Relaxed structures: amorphous Al37Zr33La19Sc11 oxide

A learned potential made each cell by melting and quenching, and DFT then relaxed it at 0 K.

A cell of the glass, with its volume free (Al13La7O60Sc4Zr12), relaxed in r2SCAN+rVV10:
96
Lattice="10.8046 0 0 0 10.8046 0 0 0 10.8046" pbc="T T T"
O 2.02 3.312 0.058
O 4.825 8.937 0.112
O 10.092 1.436 0.385
O 8.793 6.9 0.428
O 0.828 7.957 0.431
Al 1.127 4.779 0.464
Al 3.957 10.499 0.702
O 5.386 0.836 0.773
Al 9.049 2.775 0.931
O 5.769 6.539 1.105
O 10.499 3.672 1.541
Sc 0.939 1.812 1.644
O 9.555 9.138 1.584
O 2.966 1.397 1.696
O 4.581 3.532 1.724
O 1.08 5.71 1.933
Al 1.601 7.385 1.902
O 7.973 2.001 2.024
Zr 4.97 8.248 2.1
O 3.514 9.654 2.207
O 6.601 9.45 2.423
Zr 6.643 0.706 2.485
Zr 5.56 5.143 2.528
O 3.247 6.971 2.597
La 8.121 7.516 2.608
Al 10.582 9.633 2.845
O 0.646 0.311 2.945
O 7.316 4.798 3.116
Zr 3.55 2.512 3.316
O 1.577 3.099 3.324
O 0.996 8.358 3.254
Zr 0.1 4.556 3.402
O 5.24 1.403 3.707
O 5.779 7.038 3.659
O 9.645 6.181 3.825
O 4.053 4.575 4.072
Al 2.974 6.049 4.093
O 9.539 8.977 4.139
La 2.652 9.995 4.429
O 9.806 3.245 4.504
O 7.58 0.778 4.561
O 1.308 5.856 4.572
O 2.994 1.377 4.935
Zr 10.704 7.481 5.118
O 4.888 9.659 5.108
Al 8.801 1.939 5.227
La 8.01 5.044 5.375
O 3.768 6.744 5.472
Sc 8.567 9.957 5.657
Zr 5.64 0.664 5.844
O 9.931 0.718 5.806
Sc 5.668 7.765 5.795
O 7.677 7.812 5.828
O 1.559 8.417 6.032
La 1.023 2.16 6.13
Zr 4.454 4.458 6.232
O 5.409 2.759 6.269
O 8.12 2.979 6.46
O 2.526 3.948 6.492
O 6.089 5.648 6.526
O 9.893 6.134 6.482
O 9.896 8.824 6.721
O 7.071 10.418 6.879
O 2.051 0.124 7.192
Zr 2.87 7.299 7.245
O 4.637 8.087 7.637
O 4.849 0.488 7.727
Sc 8.592 7.503 7.746
O 0.336 3.653 7.911
Zr 0.616 9.568 7.868
Al 10.432 5.259 7.966
O 3.798 5.508 7.988
O 1.218 6.143 7.986
Al 3.247 0.74 8.334
O 8.681 5.461 8.537
O 3.125 2.471 8.642
La 7.158 3.198 8.578
Zr 2.223 4.258 8.621
O 10.675 0.268 8.782
O 2.067 8.432 8.806
O 7.022 7.779 8.859
O 10.315 7.882 9.097
La 6.421 10.07 9.188
O 7.851 1.294 9.416
La 5.24 6.599 9.575
Al 1.125 7.085 9.664
O 5.192 3.787 9.82
Al 9.358 0.498 9.881
O 10.754 5.332 10.032
O 3.297 0.419 10.066
O 8.677 9.695 10.065
Al 9.006 5.457 10.309
O 2.36 5.826 10.279
O 8.268 3.948 10.711
Zr 3.991 2.498 10.765
Al 9.725 8.409 10.777

A cell of the glass, with its volume free (Al15La7O65Sc4Zr13), relaxed in r2SCAN+rVV10:
104
Lattice="10.9971 0 0 0 10.9971 0 0 0 10.9971" pbc="T T T"
Al 7.38 7.086 0.075
O 9.141 7.248 0.053
O 7.96 2.54 0.206
O 10.198 4.847 0.322
O 9.12 9.724 0.312
O 10.699 2.32 0.572
Zr 3.807 5.047 0.683
O 0.844 8.012 0.795
La 1.605 0.724 0.884
O 2.311 3.191 1.064
O 5.384 3.845 1.117
O 3.438 7.165 1.419
Zr 9.163 3.417 1.528
O 6.491 7.451 1.488
Sc 10.328 6.613 1.578
Al 9.251 9.664 2.04
La 5.064 9.366 2.092
O 10.603 10.864 2.321
O 8.686 5.415 2.509
O 2.623 10.207 2.531
O 4.989 0.782 2.605
Al 2.238 6.531 2.562
O 3.244 5.087 2.734
O 0.708 5.597 2.709
Zr 5.522 2.721 2.761
O 10.068 8.23 2.759
O 7.739 9.901 2.84
O 7.621 2.667 2.862
Sc 0.911 9.244 3.017
Zr 1.813 3.607 3.111
O 10.451 3.125 3.23
Zr 6.686 6.294 3.167
O 1.578 1.567 3.395
O 5.959 4.602 3.845
O 5.026 7.462 3.827
O 2.119 7.771 3.775
O 3.778 2.882 3.916
Zr 10.703 1.158 4.117
La 3.477 0.629 4.539
Al 7.815 10.268 4.54
Al 7.763 2.355 4.569
La 9.829 5.311 4.633
O 7.76 6.983 4.603
O 8.675 0.837 4.67
Al 3.591 7.831 4.741
O 0.369 10.225 4.709
O 1.747 4.296 5.006
O 6.141 1.976 5.112
O 6.185 10.028 5.074
O 8.5 3.619 5.508
La 4.387 4.689 5.618
O 8.969 9.279 5.637
O 3.665 9.333 5.702
O 10.843 2.179 5.861
O 3.229 6.815 6.085
Al 8.022 7.825 6.091
Al 10.726 9.327 6.115
O 0.379 7.651 6.505
Al 5.308 9.579 6.536
Zr 1.334 3.377 6.704
O 2.488 1.674 6.826
O 8.94 6.571 6.795
Al 6.057 1.675 6.856
O 10.765 4.707 6.964
O 1 10.01 7.141
O 6.764 8.525 7.166
O 5.141 0.207 7.289
Zr 9.268 2.964 7.344
Zr 2.315 8.285 7.34
O 5.075 3.008 7.396
O 2.92 4.331 7.503
Al 10.511 6.402 7.471
O 7.536 1.984 7.759
O 5.247 5.849 7.789
O 4.449 8.789 8.147
O 10.2 1.455 8.271
Sc 1.003 0.528 8.421
O 9.311 9.248 8.55
Zr 3.507 2.396 8.619
O 2.518 6.743 8.608
Al 3.707 5.436 8.651
Al 5.415 7.33 8.704
Al 7.593 9.13 8.684
O 8.944 4.187 8.868
O 1.426 2.807 9.025
O 10.504 6.608 9.171
O 2.845 0.514 9.345
O 1.497 8.799 9.291
O 6.846 10.497 9.435
Zr 4.793 10.658 9.444
La 6.515 3.576 9.644
O 6.834 7.84 9.604
O 5.084 1.609 9.791
O 3.991 4.075 9.792
Al 9.247 5.568 9.984
La 8.968 0.767 10.122
O 4.469 6.554 10.111
Zr 10.544 8.724 10.098
O 0.22 10.805 10.199
O 7.528 5.43 10.596
Zr 2.637 7.689 10.56
Sc 0.896 3.827 10.691
O 1.975 5.594 10.926
O 4.078 9.425 10.908

A cell of the glass, with its volume free (Al13La7O60Sc4Zr12), relaxed in r2SCAN+rVV10:
96
Lattice="10.6743 0 0 0 10.6743 0 0 0 10.6743" pbc="T T T"
O 3.971 2.875 0.043
O 1.265 3.297 0.06
O 7.314 10.458 0.111
Zr 9.04 9.04 0.321
O 8.424 4.437 0.362
O -0.001 10.17 0.502
O 4.753 0.268 0.57
O 6.357 6.381 0.856
O 8.914 7.15 0.883
Zr 4.414 7.012 1.039
O 6.789 2.361 1.09
Al 2.565 2.717 1.087
O 0.63 5.856 1.061
O 9.828 2.013 1.223
Zr 10.275 4.092 1.207
O 2.42 8.405 1.152
Al 6.342 0.681 1.323
O 2.053 0.981 1.348
Al 0.275 0.738 1.659
Zr 6.487 4.279 1.702
O 4.628 4.898 1.722
Zr 3.331 10.02 2.023
O 4.855 8.705 2.3
O 8.501 9.585 2.256
Zr 1.411 6.977 2.484
O 2.459 3.414 2.687
O 3.414 6.61 2.908
O 6.625 0.589 3.025
O 9.987 3.923 3.114
O 7.539 5.169 3.092
O 0.003 8.139 3.165
La 8.322 7.481 3.273
O 10.66 0.329 3.352
O 4.11 0.545 3.547
O 5.549 3.233 3.637
Sc 3.857 4.583 3.596
Zr 8.551 0.349 3.819
O 2.47 9.283 3.909
O 1.245 5.719 4.13
Al 5.534 1.493 4.195
Sc 4.347 7.914 4.19
O 6.315 7.463 4.45
La 0.954 2.991 4.504
Sc 0.381 9.337 4.732
La 8.041 3.691 4.756
O 8.784 9.565 5.001
O 9.58 1.823 5.147
Al 3.4 10.502 5.075
O 7.038 1.472 5.281
O 4.293 6.094 5.313
O 2.14 0.943 5.584
O 3.064 3.835 5.557
Al 0.416 6.087 5.623
O 10.249 7.598 5.699
O 4.65 0.972 5.897
Al 5.981 6.486 5.876
O 4.015 9.014 5.947
O 9.926 4.768 5.97
O 6.807 5.023 6.232
Al 3.179 5.338 6.576
Zr 3.148 2.227 6.92
O 1.605 6.023 6.89
O 0.153 10.088 6.863
Zr 10.036 1.173 7.015
O 0.972 2.58 7.069
O 6.304 7.594 7.168
Zr 6.272 1.033 7.261
O 5.208 3.002 7.322
La 8.728 8.472 7.324
Al 9.376 4.673 7.644
O 8.165 3.329 7.702
Al 6.52 4.114 7.702
O 8.23 0.451 7.752
O 4.176 6.02 7.877
Zr 4.423 8.178 7.87
O 8.706 6.171 8.238
O 5.636 9.98 8.206
O 2.677 3.818 8.361
O 2.512 8.369 8.495
O 3.263 1.05 8.678
Al 1.023 3.102 8.896
O 10.532 4.422 8.918
O 10.591 1.561 9.018
O 6.115 1.67 9.212
La 1.338 10.142 9.231
O 6.277 4.804 9.304
La 1.202 6.542 9.277
O 10.303 8.447 9.278
Sc 4.168 4.611 9.478
O 7.617 8.304 9.564
Al 6.235 9.413 9.782
Al 4.503 1.437 9.886
La 8.345 2.067 9.948
O 4.94 8.247 10
Zr 7.74 6.235 10.066
O 3.205 6.016 10.438

A cell of the glass, with its volume free (Al14La7O63Sc5Zr12), relaxed in r2SCAN+rVV10:
101
Lattice="10.8712 0 0 0 10.8712 0 0 0 10.8712" pbc="T T T"
Al 7.479 5.43 0.041
O 8.435 2.11 0.078
O 1.006 9.332 0.24
O 3.92 10.038 0.171
O 3.333 7.172 0.274
O 4.873 1.773 0.371
O 10.866 6.58 0.477
O 10.579 3.451 0.574
O 2.532 4.19 0.659
O 7.747 6.862 1.086
O 9.415 9.235 1.086
La 5.347 7.604 1.325
O 7.903 4.343 1.4
Sc 0.812 5.036 1.371
O 6.764 9.621 1.416
La 4.759 3.854 1.6
Sc 0.234 8.158 1.685
O 10.174 0.654 1.78
Zr 9.097 2.661 2.026
La 4.649 0.213 2.482
Zr 8.414 10.162 2.589
O 1.485 6.629 2.717
O 7.804 1.179 2.827
O 10.216 4.874 2.782
Zr 8.253 5.782 2.921
O 1.436 9.377 3.027
O 6.104 5.934 3.106
O 9.847 7.385 3.127
O 4.264 8.613 3.147
O 5.174 2.384 3.194
Zr 0.668 0.438 3.309
O 2.573 1.175 3.548
O 10.637 2.392 3.464
O 8.217 3.699 3.793
Al 0.16 6.142 3.917
O 7.791 8.603 3.937
Zr 2.588 7.965 3.972
O 9.909 10.26 4.218
O 5.73 10.78 4.511
O 3.561 5.912 4.555
O 0.989 4.719 4.704
Al 5.34 5.909 4.709
La 6.673 2.177 4.867
Zr 10.012 3.704 4.852
O 9.318 5.851 4.933
O 0.729 7.398 5.12
Sc 9.501 8.023 5.086
Al 2.4 1.639 5.25
O 0.774 0.88 5.411
Zr 6.501 9.21 5.351
O 5.99 4.468 5.471
Al 2.529 4.868 5.543
O 5.64 7.359 5.662
Al 9.89 0.321 5.784
O 9.099 1.983 5.809
O 2.825 8.801 5.899
O 2.953 3.2 5.954
O 8.117 10.354 6.083
O 3.529 0.881 6.355
O 10.456 8.973 6.753
O 10.689 3.555 6.856
O 7.996 7.831 6.888
O 1.983 5.742 7.009
Zr 1.299 7.955 7.112
Al 5.972 4.455 7.218
O 5.741 9.474 7.31
Zr 3.741 10.004 7.38
Al 3.836 2.271 7.549
O 5.57 2.765 7.549
O 9.913 0.418 7.64
Al 9.707 2.23 7.598
Al 0.552 4.903 7.617
O 4.678 5.557 7.661
O 10.288 6.234 7.656
O 7.134 5.606 7.839
Zr 8.776 9.53 7.834
Zr 5.721 7.357 7.857
Al 8.596 6.489 8.028
O 1.976 9.756 8.318
O 3.843 8.017 8.441
O 8.296 2.862 8.475
O 4.231 0.761 8.735
O 2.918 3.169 8.757
O 1.258 7.376 9.09
O 10.649 2.335 9.176
O 9.218 7.798 9.249
O 0.759 4.875 9.366
La 3.215 5.547 9.391
La 6.691 1.487 9.5
Al 10.62 6.476 9.62
O 8.106 10.349 9.554
O 6.43 7.74 9.704
O 8.906 5.204 9.8
Al 9.359 3.368 9.981
Zr 2.595 8.741 10.146
Sc 1.47 2.985 10.151
La 10.545 0.2 10.406
Al 3.639 0.808 10.401
O 1.954 1.146 10.713
O 5.737 5.139 10.772
Sc 7.926 8.623 10.759

A cell of the glass, with its volume free (Al14La8O63Sc4Zr12), relaxed in r2SCAN+rVV10:
101
Lattice="10.9364 0 0 0 10.9364 0 0 0 10.9364" pbc="T T T"
O 10.782 5.096 0.071
O 8.304 8.768 0.804
O 3.354 5.482 0.948
O 6.208 6.75 0.959
O 3.348 7.883 1.03
O 1.975 2.935 1.098
La 7.714 3.788 1.075
O 3.714 0.387 1.207
O 0.576 7.217 1.342
O 7.543 1.348 1.373
O 5.447 9.223 1.361
O 0.888 0.282 1.559
Al 4.526 6.684 1.578
Zr 5.807 0.282 1.655
Al 2.281 1.327 1.718
Al 10.618 5.744 1.755
Al 6.963 8.361 1.862
O 8.912 5.763 2.028
La 9.432 0.004 2.291
O 5.603 3.763 2.314
La 1.637 8.997 2.478
La 2.973 4.29 2.899
O 7.161 10.099 2.924
O 0.72 5.052 3.011
O 4.524 6.526 3.325
O 7.323 7.481 3.392
O 10.247 9.047 3.374
O 2.372 1.956 3.451
O 8.183 3.883 3.489
O 5.176 1.119 3.563
O 10.114 1.746 3.68
Al 8.15 5.797 3.655
O 2.67 10.421 4.122
Zr 6.095 3.529 4.156
Al 3.559 0.975 4.335
Al 8.96 2.729 4.517
O 2.06 7.805 4.554
O 6.688 5.393 4.777
O 9.354 6.441 4.779
Zr 5.7 7.24 4.837
Sc 0.753 2.217 4.91
Zr 9.134 8.474 4.923
O 4.322 3.54 4.953
O 4.746 9.084 5.027
La 6.47 10.724 5.064
La 0.64 6.065 5.17
O 7.419 2.152 5.29
Al 2.979 9.126 5.275
O 8.883 10.534 5.417
O 10.035 3.309 5.724
O 1.66 3.841 5.68
O 7.235 8.479 5.818
O 3.73 1.228 6.066
O 0.726 0.824 6.365
O 10.476 8.594 6.501
Al 4.101 2.99 6.667
O 5.11 7.218 6.825
O 2.464 9.487 6.913
Al 7.334 2.153 7.097
Zr 10.042 10.682 7.057
O 1.86 6.421 7.242
O 3.696 4.654 7.282
O 5.737 2.995 7.465
Al 9.796 3.34 7.472
O 9.057 1.54 7.571
O 6.523 0.601 7.657
Zr 1.685 4.345 7.714
O 10.447 5.075 7.74
O 8.06 3.707 7.827
Zr 2.228 0.521 7.886
Sc 1.198 8.263 7.942
La 6.46 9.061 8.025
O 3.191 2.359 8.173
Zr 4.002 6.406 8.175
O 0.359 2.87 8.374
O 8.671 9.931 8.577
O 0.544 10.201 8.621
Al 6.634 4.085 8.854
O 3.841 10.644 8.904
Sc 5.069 1.396 8.998
O 5.537 5.45 9.15
O 7.967 7.433 9.301
O 2.734 7.621 9.314
Sc 9.589 5.773 9.36
O 10.819 7.432 9.505
O 5.289 7.963 9.64
O 1.965 4.815 9.662
La 8.211 1.033 9.939
O 1.559 1.24 9.938
O 6.427 2.699 9.953
O 7.752 5.09 10.065
Al 6.558 6.603 10.137
Zr 9.382 8.756 10.092
O 5.881 0.056 10.432
Zr 0.706 3.109 10.472
Al 0.819 10.776 10.636
Zr 3.981 9.436 10.675
O 9.732 2.595 10.865
Zr 1.884 6.566 10.855
O 1.928 9.476 10.877
O 10.006 10.56 10.852

A cell of the glass, with its volume free (Al14La6O62Sc4Zr13), relaxed in r2SCAN+rVV10:
99
Lattice="10.6726 0 0 0 10.6726 0 0 0 10.6726" pbc="T T T"
Al 7.319 0.575 0.094
O 5.639 1.053 0.182
O 0.081 6.12 0.207
O 5.789 8.659 0.248
Al 2.247 9.588 0.153
O 0.725 10.637 0.256
Sc 1.864 1.786 0.644
O 3.379 0.162 0.697
O 0.115 2.762 0.682
O 8.318 7.405 0.716
O 2.033 8.014 0.701
La 6.526 3.774 0.834
Al 3.296 4.412 0.76
O 3.743 2.686 0.959
Al 9.191 5.892 1.115
O 8.019 10.44 1.503
Al 4.709 1.029 1.782
Zr 6.928 8.467 1.771
O 2.137 4.994 1.923
O 10.293 8.852 1.86
Zr 10.218 0.18 2.006
O 8.455 4.519 2.082
Sc 1.501 6.917 2.124
O 6.17 1.983 2.535
O 1.187 1.402 2.602
O 5.521 10.119 2.586
La 0.317 3.778 2.845
O 10.084 6.336 2.772
O 4.983 4.391 3.016
O 6.511 6.92 3.037
O 9.051 1.52 3.103
O 3.271 7.306 3.093
O 3.957 1.495 3.42
Zr 7.266 0.55 3.637
O 7.9 9.15 3.742
Zr 4.775 6.22 3.836
Zr 9.883 8.276 3.776
Al 5.209 2.843 3.93
O 10.509 10.306 3.995
O 2.821 9.803 4.089
Al 4.58 9.922 4.079
La 8.111 4.981 4.343
Zr 2.206 1.096 4.436
O 2.028 3.231 4.452
O 1.017 7.694 4.478
Al 9.798 1.256 4.726
O 6.806 3.094 4.793
Al 2.797 8.052 4.807
O 9.741 3.173 4.868
O 4.728 8.345 4.939
O 5.699 0.292 5.008
O 3.224 6.176 5.328
O 8.404 0.554 5.515
O 6.112 5.699 5.546
O 9.207 7.222 5.457
O 4.488 3.151 5.633
O 0.529 1.389 5.778
La 6.92 8.066 5.832
Zr 2.76 4.362 5.94
O 0.668 5.164 6.019
O 3.187 0.707 6.251
Zr 0.439 7.055 6.545
O 2.193 8.358 6.587
Zr 10.429 3.389 6.78
Zr 6.145 3.794 6.763
O 8.36 4.43 6.857
Zr 5.101 0.76 7.004
O 6.583 9.911 7.217
O 6.826 1.927 7.335
O 1.766 3.131 7.357
Zr 8.351 0.386 7.594
La 1.343 0.319 7.727
O 3.883 4.632 7.789
O 9.951 9.829 7.756
O 9.729 1.934 8.14
O 9.867 7.062 8.163
O 7.236 7.433 8.174
Al 2.797 7.892 8.212
O 1.697 6.518 8.338
Zr 8.304 5.726 8.436
O 4.577 2.289 8.501
O 6.345 4.919 8.526
Al 3.01 3.213 8.636
O 10.374 4.496 8.618
O 4.439 7.372 8.557
O 4.532 10.341 8.662
Al 4.785 5.671 8.939
Sc 5.994 8.83 9
O 2.067 9.215 9.112
O 2.463 1.598 9.407
Al 0.945 5.429 9.502
O 7.827 10.185 9.475
Al 4.201 1.004 9.79
Sc 9.54 3.094 9.908
La 9.959 8.582 9.941
O 2.237 4.24 9.952
O 8.415 4.891 10.295
O 7.99 2.151 10.576
O 4.663 5.206 10.656
